Relaxed structures: P-3m1 PtSe2(0001) on R-3m SrNiF6(11-20)

9 cells of PtSe2(0001) on 4 of SrNiF6(11-20), with [1-100] along [0001]; the film is strained by +3.8% and −4.6% in the plane and +1.3% along its normal. The learned potential PET-MAD placed the film on the substrate, for up to three pairs of terminations. DFT then relaxed up to 6 Å on each side of the interface, with the rest of the substrate held and the rest of the film rigid, and the same atoms of each slab alone.

The interface (144 F, 24 Ni, 27 Pt, 54 Se and 24 Sr atoms), relaxed in r2SCAN+rVV10:
273
Lattice="3.1424 5.8058 0 -15.3496 5.8058 0 0 0 50.4" pbc="T T F"
F -1.236 0.705 7.266
F -9.523 5.128 7.283
F -4.9 5.128 7.283
F -0.277 5.128 7.283
F -11.962 6.511 7.266
F -7.339 6.511 7.266
F -2.716 6.511 7.266
F -11.003 10.934 7.283
F -7.602 4.227 8.44
F -2.979 4.227 8.44
F 1.644 4.227 8.44
F -9.082 10.033 8.44
F -3.129 1.595 8.466
Ni -13.04 5.814 8.47
Ni -8.417 5.814 8.47
Ni -3.794 5.814 8.47
Ni 0.829 5.814 8.47
F -13.855 7.401 8.466
F -9.232 7.401 8.466
F -4.609 7.401 8.466
Sr -5.367 2.912 8.674
Sr -0.744 2.912 8.674
Sr -11.47 8.718 8.674
Sr -6.848 8.718 8.674
F -1.202 0.639 9.735
F -11.929 6.445 9.735
F -7.306 6.445 9.735
F -2.683 6.445 9.735
F -9.503 5.171 9.751
F -4.88 5.171 9.751
F -0.257 5.171 9.751
F -10.984 10.976 9.751
F -4.178 2.3 10.889
F 0.445 2.3 10.889
F -6.566 3.526 10.881
F -1.943 3.526 10.881
F -10.281 8.105 10.889
F -5.659 8.105 10.889
F -12.669 9.331 10.881
F -8.046 9.331 10.881
Sr -0.006 0.003 12.078
F -2.306 1.299 12.103
Ni -7.677 2.907 12.12
Ni -3.054 2.907 12.12
Ni 1.569 2.907 12.12
F -8.422 4.515 12.117
F -3.8 4.515 12.117
F 0.823 4.515 12.117
Sr -10.732 5.809 12.078
Sr -6.109 5.809 12.078
Sr -1.486 5.809 12.078
F -13.033 7.105 12.103
F -8.41 7.105 12.103
F -3.787 7.105 12.103
Ni -9.157 8.713 12.12
F -9.903 10.321 12.117
F -4.186 2.296 13.34
F 0.437 2.296 13.34
F -6.541 3.51 13.34
F -1.918 3.51 13.34
F -10.289 8.102 13.34
F -5.666 8.102 13.34
F -12.644 9.315 13.34
F -8.021 9.315 13.34
F -1.177 0.607 14.407
F -9.549 5.199 14.407
F -4.926 5.199 14.407
F -0.303 5.199 14.407
F -11.904 6.412 14.407
F -7.281 6.412 14.407
F -2.658 6.412 14.407
F -11.03 11.005 14.407
F -3.047 1.619 15.634
Sr -5.363 2.903 15.634
Sr -0.74 2.903 15.634
F -7.68 4.187 15.634
F -3.057 4.187 15.634
F 1.566 4.187 15.634
Ni -13.038 5.806 15.634
Ni -8.415 5.806 15.634
Ni -3.792 5.806 15.634
Ni 0.831 5.806 15.634
F -13.774 7.424 15.634
F -9.15 7.424 15.634
F -4.527 7.424 15.634
Sr -11.467 8.709 15.634
Sr -6.844 8.709 15.634
F -9.16 9.993 15.634
F -1.177 0.607 16.861
F -9.549 5.199 16.861
F -4.926 5.199 16.861
F -0.303 5.199 16.861
F -11.904 6.412 16.861
F -7.281 6.412 16.861
F -2.658 6.412 16.861
F -11.03 11.005 16.861
F -4.186 2.296 17.928
F 0.437 2.296 17.928
F -6.541 3.51 17.928
F -1.918 3.51 17.928
F -10.289 8.102 17.928
F -5.666 8.102 17.928
F -12.644 9.315 17.928
F -8.021 9.315 17.928
Sr 0 0 19.155
F -2.316 1.284 19.155
Ni -7.675 2.903 19.155
Ni -3.052 2.903 19.155
Ni 1.571 2.903 19.155
F -8.41 4.521 19.155
F -3.787 4.521 19.155
F 0.836 4.521 19.155
Sr -10.727 5.806 19.155
Sr -6.104 5.806 19.155
Sr -1.481 5.806 19.155
F -13.043 7.09 19.155
F -8.42 7.09 19.155
F -3.797 7.09 19.155
Ni -9.155 8.709 19.155
F -9.891 10.327 19.155
F -4.186 2.296 20.382
F 0.437 2.296 20.382
F -6.541 3.51 20.382
F -1.918 3.51 20.382
F -10.289 8.102 20.382
F -5.666 8.102 20.382
F -12.644 9.315 20.382
F -8.021 9.315 20.382
F -1.177 0.607 21.449
F -9.549 5.199 21.449
F -4.926 5.199 21.449
F -0.303 5.199 21.449
F -11.904 6.412 21.449
F -7.281 6.412 21.449
F -2.658 6.412 21.449
F -11.03 11.005 21.449
Sr -5.365 2.905 22.646
F -3.063 1.613 22.695
Sr -0.741 2.907 22.658
F -7.667 4.188 22.677
F -3.047 4.194 22.66
F 1.588 4.194 22.687
Ni -13.036 5.802 22.672
Ni -8.418 5.799 22.673
Ni -3.792 5.805 22.666
Ni 0.835 5.806 22.667
F -13.785 7.414 22.685
F -9.17 7.411 22.698
F -4.541 7.417 22.683
Sr -11.465 8.705 22.668
Sr -6.844 8.699 22.658
F -9.14 9.995 22.693
F -1.183 0.635 23.905
F -9.539 5.152 23.918
F -4.914 5.164 23.903
F -0.284 5.176 23.899
F -11.918 6.433 23.916
F -7.295 6.426 23.907
F -2.66 6.443 23.894
F -11.007 10.973 23.921
F 0.474 2.317 25.035
F -1.992 3.596 24.986
F -4.181 2.329 25.125
F -6.628 3.544 25.073
F -10.277 8.035 25.119
F -5.631 8.031 25.058
F -12.638 9.335 25.111
F -8.079 9.289 25.133
Sr 0.006 0.029 25.997
Sr -10.768 5.755 26.024
Sr -6.122 5.769 26.007
Sr -1.435 5.856 25.976
Ni 1.547 2.937 26.331
Ni -3.027 2.995 26.316
F -3.877 4.571 26.348
F 0.794 4.576 26.318
F -3.658 7.102 26.315
Ni -4.547 8.653 26.331
F -2.202 1.391 26.35
F -8.565 4.416 26.425
F -8.36 7.015 26.36
F -13.032 7.1 26.402
Ni -9.169 8.624 26.391
F -9.978 10.245 26.467
F -1.869 3.793 27.421
F 0.382 2.294 27.501
F -5.619 7.825 27.512
F -4.034 2.333 27.632
F -6.601 3.551 27.558
F -10.26 7.866 27.602
F -8.065 9.268 27.627
F -12.745 9.406 27.605
Se -8.303 3.212 29.937
Se -11.345 5.149 29.939
Se -5.183 5.109 29.898
Se -2.083 7.015 29.927
Se -8.242 7.058 29.911
Se -2.125 3.114 29.99
Se 0.971 5.085 29.973
Se -14.416 7.01 29.993
Se -11.313 9.001 29.967
Pt -6.18 3.182 31.224
Pt -6.13 7.061 31.231
Pt -9.186 8.999 31.244
Pt -3.13 1.215 31.297
Pt -0.023 3.153 31.302
Pt -9.227 5.137 31.264
Pt -3.08 5.095 31.252
Pt -12.291 7.056 31.289
Pt -12.263 10.908 31.316
Se -7.108 5.12 32.527
Se -4.017 7.063 32.523
Se -7.063 8.996 32.541
Se -1.023 1.241 32.6
Se -4.08 3.174 32.552
Se -13.273 5.114 32.57
Se -0.992 5.085 32.578
Se -10.165 7.093 32.56
Se -13.25 8.977 32.603
Se -7.997 3.203 35.157
Se -1.833 3.203 35.157
Se -11.059 5.138 35.157
Se -4.895 5.138 35.157
Se 1.269 5.138 35.157
Se -14.121 7.074 35.157
Se -7.957 7.074 35.157
Se -1.793 7.074 35.157
Se -11.019 9.009 35.157
Pt -2.835 1.275 36.476
Pt -5.896 3.21 36.476
Pt 0.267 3.21 36.476
Pt -8.958 5.146 36.476
Pt -2.794 5.145 36.476
Pt -12.02 7.081 36.476
Pt -5.856 7.081 36.476
Pt -8.918 9.016 36.476
Pt -11.98 10.951 36.476
Se -0.732 1.282 37.794
Se -3.794 3.217 37.794
Se -13.02 5.152 37.794
Se -6.856 5.152 37.794
Se -0.692 5.152 37.794
Se -9.918 7.087 37.794
Se -3.754 7.087 37.794
Se -12.98 9.023 37.794
Se -6.816 9.022 37.794
Se -7.763 3.233 40.503
Se -1.599 3.233 40.503
Se -10.825 5.168 40.503
Se -4.661 5.168 40.503
Se 1.503 5.168 40.503
Se -13.887 7.104 40.503
Se -7.723 7.104 40.503
Se -1.559 7.104 40.503
Se -10.784 9.039 40.503
Pt -2.588 1.305 41.806
Pt -5.65 3.24 41.806
Pt 0.514 3.24 41.806
Pt -8.712 5.176 41.806
Pt -2.548 5.176 41.806
Pt -11.774 7.111 41.806
Pt -5.609 7.111 41.806
Pt -8.671 9.046 41.806
Pt -11.733 10.981 41.806
Se -0.477 1.313 43.128
Se -3.539 3.248 43.128
Se -12.765 5.184 43.128
Se -6.601 5.183 43.128
Se -0.437 5.184 43.128
Se -9.663 7.119 43.128
Se -3.499 7.119 43.128
Se -12.725 9.054 43.128
Se -6.561 9.054 43.128

The strained slab of P-3m1 PtSe2(0001) alone (27 Pt and 54 Se atoms), relaxed in r2SCAN+rVV10:
81
Lattice="3.1424 5.8058 0 -15.3496 5.8058 0 0 0 26.88" pbc="T T F"
Se -8.291 3.168 6.79
Se -2.127 3.168 6.79
Se -11.353 5.103 6.79
Se -5.189 5.103 6.79
Se 0.976 5.103 6.789
Se -14.414 7.038 6.789
Se -8.25 7.039 6.79
Se -2.087 7.038 6.79
Se -11.313 8.974 6.789
Pt -3.117 1.24 8.112
Pt -6.179 3.175 8.112
Pt -0.015 3.175 8.112
Pt -9.241 5.11 8.112
Pt -3.077 5.111 8.113
Pt -12.302 7.046 8.112
Pt -6.139 7.046 8.112
Pt -9.201 8.98 8.112
Pt -12.263 10.916 8.112
Se -1.005 1.247 9.414
Se -4.067 3.182 9.414
Se -13.293 5.117 9.414
Se -7.128 5.117 9.415
Se -0.964 5.117 9.414
Se -10.19 7.053 9.415
Se -4.027 7.053 9.415
Se -13.252 8.988 9.415
Se -7.088 8.988 9.414
Se -8.046 3.213 12.12
Se -1.882 3.213 12.12
Se -11.108 5.148 12.12
Se -4.944 5.148 12.12
Se 1.22 5.148 12.12
Se -14.17 7.083 12.12
Se -8.006 7.083 12.12
Se -1.842 7.083 12.12
Se -11.068 9.018 12.12
Pt -2.883 1.285 13.439
Pt -5.945 3.22 13.439
Pt 0.219 3.22 13.439
Pt -9.007 5.155 13.439
Pt -2.843 5.155 13.439
Pt -12.069 7.09 13.439
Pt -5.905 7.09 13.439
Pt -8.967 9.025 13.439
Pt -12.029 10.961 13.439
Se -0.781 1.291 14.757
Se -3.843 3.226 14.757
Se -13.069 5.162 14.757
Se -6.905 5.162 14.757
Se -0.741 5.162 14.757
Se -9.967 7.097 14.757
Se -3.803 7.097 14.757
Se -13.028 9.032 14.757
Se -6.864 9.032 14.757
Se -7.811 3.243 17.466
Se -1.648 3.243 17.466
Se -10.873 5.178 17.466
Se -4.709 5.178 17.466
Se 1.455 5.178 17.466
Se -13.935 7.113 17.466
Se -7.771 7.113 17.466
Se -1.607 7.113 17.466
Se -10.833 9.048 17.466
Pt -2.636 1.315 18.769
Pt -5.698 3.25 18.769
Pt 0.466 3.25 18.769
Pt -8.76 5.185 18.769
Pt -2.596 5.185 18.769
Pt -11.822 7.12 18.769
Pt -5.658 7.12 18.769
Pt -8.72 9.056 18.769
Pt -11.782 10.991 18.769
Se -0.526 1.323 20.091
Se -3.588 3.258 20.091
Se -12.813 5.193 20.091
Se -6.649 5.193 20.091
Se -0.485 5.193 20.091
Se -9.711 7.128 20.091
Se -3.547 7.128 20.091
Se -12.773 9.063 20.091
Se -6.609 9.063 20.091
